Relaxed structures from a DFT study of CCHCC adsorbed on Al/Co-terminated CoAl(110)

They can include metastable forms and reference structures, such as a clean host or a free molecule. Learned potentials proposed many of the starting structures, and made any amorphous part.

A slab (Al32C4Co32H), relaxed in rev-vdW-DF2 with the first 32 atoms held:
69
Lattice="9.8332 0 0 -3.2777 9.2708 0 0 0 22.5" pbc="T T F"
Al 0 0 6
Co 2.458 0 6
Al 4.917 0 6
Co 7.375 0 6
Co -0.819 2.318 6
Al 1.639 2.318 6
Co 4.097 2.318 6
Al 6.555 2.318 6
Al -1.639 4.635 6
Co 0.819 4.635 6
Al 3.278 4.635 6
Co 5.736 4.635 6
Co -2.458 6.953 6
Al 0 6.953 6
Co 2.458 6.953 6
Al 4.917 6.953 6
Co 0.819 1.159 8.007
Al 3.278 1.159 8.007
Co 5.736 1.159 8.007
Al 8.194 1.159 8.007
Al 0 3.477 8.007
Co 2.458 3.477 8.007
Al 4.917 3.477 8.007
Co 7.375 3.477 8.007
Co -0.819 5.794 8.007
Al 1.639 5.794 8.007
Co 4.097 5.794 8.007
Al 6.555 5.794 8.007
Al -1.639 8.112 8.007
Co 0.819 8.112 8.007
Al 3.278 8.112 8.007
Co 5.736 8.112 8.007
Co 7.361 0.008 10.006
Al 1.645 2.313 10.004
Co 4.116 2.31 10.007
Al 6.558 2.316 9.993
Co 9.007 2.319 10.011
Co 0.805 4.648 10.007
Al 3.273 4.639 10.008
Co 5.747 4.631 10.03
Al 8.194 4.632 9.999
Co -2.444 6.934 10.012
Al 0.005 6.955 10.029
Co 2.455 6.958 10.007
Al 4.914 6.957 10.005
Al -3.268 9.264 10.008
Co -0.807 9.265 10.003
Al 1.64 9.265 10.023
Co 0.857 1.141 11.937
Co 2.46 3.462 11.914
Co 4.102 5.801 11.933
Co 5.752 8.102 11.915
Co 5.818 1.226 12.017
Co 7.428 3.394 12.002
Co -0.844 5.694 12.013
Co 0.838 8.114 11.955
Al 8.276 1.097 12.143
Al 3.305 1.17 12.133
Al 0.072 3.423 12.136
Al 4.848 3.514 12.137
Al 1.648 5.773 12.135
Al -1.635 8.095 12.12
Al 3.306 8.123 12.143
Al 6.507 5.838 12.166
C 6.272 2.304 13.377
C 8.074 4.866 13.386
C 7.368 4.048 14.095
C 6.527 3.022 14.537
H 6.173 2.845 15.555

A slab (Al32C4Co32H), relaxed in rev-vdW-DF2 with the first 32 atoms held:
69
Lattice="9.8332 0 0 -3.2777 9.2708 0 0 0 22.5" pbc="T T F"
Al 0 0 6
Co 2.458 0 6
Al 4.917 0 6
Co 7.375 0 6
Co -0.819 2.318 6
Al 1.639 2.318 6
Co 4.097 2.318 6
Al 6.555 2.318 6
Al -1.639 4.635 6
Co 0.819 4.635 6
Al 3.278 4.635 6
Co 5.736 4.635 6
Co -2.458 6.953 6
Al 0 6.953 6
Co 2.458 6.953 6
Al 4.917 6.953 6
Co 0.819 1.159 8.007
Al 3.278 1.159 8.007
Co 5.736 1.159 8.007
Al 8.194 1.159 8.007
Al 0 3.477 8.007
Co 2.458 3.477 8.007
Al 4.917 3.477 8.007
Co 7.375 3.477 8.007
Co -0.819 5.794 8.007
Al 1.639 5.794 8.007
Co 4.097 5.794 8.007
Al 6.555 5.794 8.007
Al -1.639 8.112 8.007
Co 0.819 8.112 8.007
Al 3.278 8.112 8.007
Co 5.736 8.112 8.007
Co 7.358 0.009 10.007
Co -0.822 2.324 10.011
Al 1.648 2.311 10.008
Co 4.12 2.31 10.012
Al 6.559 2.319 9.999
Al -1.637 4.634 9.993
Co 0.807 4.645 10.006
Al 3.273 4.637 10.005
Co 5.744 4.627 10.03
Co -2.445 6.938 10.007
Al 0.006 6.954 10.023
Co 2.453 6.954 10.007
Al 4.911 6.957 10.008
Al -3.271 9.266 10.004
Co -0.81 9.261 10.003
Al 1.639 9.265 10.029
Co 0.849 1.129 11.937
Co 2.474 3.465 11.915
Co 4.094 5.787 11.933
Co 5.75 8.114 11.915
Co 5.823 1.215 12.013
Co 7.47 3.454 12.001
Co -0.855 5.694 12.017
Co 0.824 8.093 11.955
Al 8.269 1.109 12.136
Al 3.296 1.161 12.12
Al 0.086 3.42 12.143
Al 1.639 5.763 12.143
Al 6.498 5.846 12.138
Al -1.64 8.082 12.133
Al 3.301 8.11 12.135
Al 4.86 3.507 12.167
C 6.301 2.352 13.387
C -1.716 4.905 13.377
C 6.837 3.29 14.097
C 7.527 4.424 14.537
H 7.578 4.816 15.555

A slab (Al32C4Co32H), relaxed in rev-vdW-DF2 with the first 32 atoms held:
69
Lattice="9.8332 0 0 -3.2777 9.2708 0 0 0 22.5" pbc="T T F"
Al 0 0 6
Co 2.458 0 6
Al 4.917 0 6
Co 7.375 0 6
Co -0.819 2.318 6
Al 1.639 2.318 6
Co 4.097 2.318 6
Al 6.555 2.318 6
Al -1.639 4.635 6
Co 0.819 4.635 6
Al 3.278 4.635 6
Co 5.736 4.635 6
Co -2.458 6.953 6
Al 0 6.953 6
Co 2.458 6.953 6
Al 4.917 6.953 6
Co 0.819 1.159 8.007
Al 3.278 1.159 8.007
Co 5.736 1.159 8.007
Al 8.194 1.159 8.007
Al 0 3.477 8.007
Co 2.458 3.477 8.007
Al 4.917 3.477 8.007
Co 7.375 3.477 8.007
Co -0.819 5.794 8.007
Al 1.639 5.794 8.007
Co 4.097 5.794 8.007
Al 6.555 5.794 8.007
Al -1.639 8.112 8.007
Co 0.819 8.112 8.007
Al 3.278 8.112 8.007
Co 5.736 8.112 8.007
Al 0.006 0.006 10.022
Co 2.454 0.001 10
Al 1.638 2.312 10.013
Co 4.1 2.319 9.998
Al 6.559 2.314 10.02
Co 8.999 2.322 10.017
Al -1.627 4.627 10.02
Co 0.825 4.63 9.992
Al 3.269 4.628 10.015
Co 5.724 4.643 10.038
Co 2.473 6.944 10.008
Al 0.007 6.96 9.995
Al 4.91 6.95 9.99
Co 7.368 6.965 10.005
Al 1.632 9.268 10.011
Co 4.114 9.256 10.02
Co 5.736 1.14 11.922
Co 0.831 1.156 11.945
Co 2.461 3.455 11.935
Co -0.761 5.827 11.907
Co 0.802 8.097 11.936
Co 7.438 3.407 12.02
Al 6.678 5.776 12.041
Co 4.04 5.858 12.025
Co 5.693 8.008 12.032
Al 8.216 1.117 12.128
Al 4.908 3.449 12.092
Al 0.03 3.475 12.13
Al 1.626 5.795 12.127
Al 3.285 1.139 12.153
Al -1.637 8.116 12.152
Al 3.2 8.159 12.151
C 4.947 6.973 13.265
C 6.522 4.119 13.449
C 5.601 4.807 14.008
C 4.636 5.853 14.086
H 3.868 5.87 14.863

A slab (Al32C4Co32H), relaxed in rev-vdW-DF2 with the first 32 atoms held:
69
Lattice="9.8332 0 0 -3.2777 9.2708 0 0 0 22.5" pbc="T T F"
Al 0 0 6
Co 2.458 0 6
Al 4.917 0 6
Co 7.375 0 6
Co -0.819 2.318 6
Al 1.639 2.318 6
Co 4.097 2.318 6
Al 6.555 2.318 6
Al -1.639 4.635 6
Co 0.819 4.635 6
Al 3.278 4.635 6
Co 5.736 4.635 6
Co -2.458 6.953 6
Al 0 6.953 6
Co 2.458 6.953 6
Al 4.917 6.953 6
Co 0.819 1.159 8.007
Al 3.278 1.159 8.007
Co 5.736 1.159 8.007
Al 8.194 1.159 8.007
Al 0 3.477 8.007
Co 2.458 3.477 8.007
Al 4.917 3.477 8.007
Co 7.375 3.477 8.007
Co -0.819 5.794 8.007
Al 1.639 5.794 8.007
Co 4.097 5.794 8.007
Al 6.555 5.794 8.007
Al -1.639 8.112 8.007
Co 0.819 8.112 8.007
Al 3.278 8.112 8.007
Co 5.736 8.112 8.007
Co 0.802 4.598 9.947
Al -0.004 0.011 10.025
Al 4.911 0.002 10.039
Co 7.372 0.008 9.991
Co -0.819 2.328 10
Al 1.64 2.306 10.023
Co 4.084 2.324 10.032
Al 6.556 2.324 10.018
Al 3.301 4.624 9.978
Al 8.183 4.644 10.033
Co 5.718 4.652 10.035
Co 7.375 6.949 10.025
Al -0.018 6.975 10.004
Co 2.472 6.959 9.982
Al 4.923 6.964 10.021
Co -0.806 9.27 10.035
Al 1.584 5.719 11.78
Co 5.739 1.176 11.949
Co 5.708 8.132 11.949
Co 0.817 1.194 11.959
Co 7.368 3.49 11.951
Co 2.508 3.556 12.039
Co -0.836 5.912 12.04
Al 8.193 1.179 12.146
Al -0.016 3.5 12.118
Co 4.049 5.794 12.053
Co 0.795 8.084 12.081
Al 3.265 8.146 12.082
Al -1.715 8.179 12.148
Al 3.285 1.164 12.16
Al 4.965 3.458 12.18
Al 6.537 5.809 12.159
C 3.003 4.773 13.265
C 0.386 6.473 13.292
C 1.616 6.753 13.677
C 2.911 6.046 13.912
H 3.546 6.348 14.749

A slab (Al32C4Co32H), relaxed in rev-vdW-DF2 with the first 32 atoms held:
69
Lattice="9.8332 0 0 -3.2777 9.2708 0 0 0 22.5" pbc="T T F"
Al 0 0 6
Co 2.458 0 6
Al 4.917 0 6
Co 7.375 0 6
Co -0.819 2.318 6
Al 1.639 2.318 6
Co 4.097 2.318 6
Al 6.555 2.318 6
Al -1.639 4.635 6
Co 0.819 4.635 6
Al 3.278 4.635 6
Co 5.736 4.635 6
Co -2.458 6.953 6
Al 0 6.953 6
Co 2.458 6.953 6
Al 4.917 6.953 6
Co 0.819 1.159 8.007
Al 3.278 1.159 8.007
Co 5.736 1.159 8.007
Al 8.194 1.159 8.007
Al 0 3.477 8.007
Co 2.458 3.477 8.007
Al 4.917 3.477 8.007
Co 7.375 3.477 8.007
Co -0.819 5.794 8.007
Al 1.639 5.794 8.007
Co 4.097 5.794 8.007
Al 6.555 5.794 8.007
Al -1.639 8.112 8.007
Co 0.819 8.112 8.007
Al 3.278 8.112 8.007
Co 5.736 8.112 8.007
Co 2.432 0.014 10.023
Co 7.369 0.005 9.997
Co -0.815 2.311 10.022
Al 1.657 2.318 10.012
Co 4.098 2.317 9.995
Al 6.547 2.325 10.028
Co 0.812 4.643 9.999
Al 3.283 4.643 9.994
Co 5.744 4.631 10.009
Al 8.189 4.633 10.013
Co -2.445 6.952 10.013
Al -0.001 6.956 10.029
Co 2.453 6.955 9.997
Al 4.909 6.957 10.02
Al 1.63 9.268 10.005
Al 6.548 9.264 10.008
Co 5.693 1.133 11.931
Co 2.514 3.522 11.915
Co 4.059 5.784 11.943
Co 0.821 8.132 11.938
Co 5.718 8.135 11.937
Co 0.798 1.117 12.044
Al 0.128 3.464 12.012
Co 7.314 3.558 12.027
Co -0.92 5.757 12.04
Al 3.267 1.17 12.136
Al 8.101 1.165 12.089
Al 4.911 3.475 12.14
Al 1.614 5.812 12.133
Al 6.465 5.863 12.123
Al -1.62 8.094 12.123
Al 3.267 8.099 12.151
C -1.215 4.493 13.321
C -0.054 1.441 13.513
C 8.383 3.276 13.757
C 8.811 2.01 14.307
H 8.361 1.553 15.194
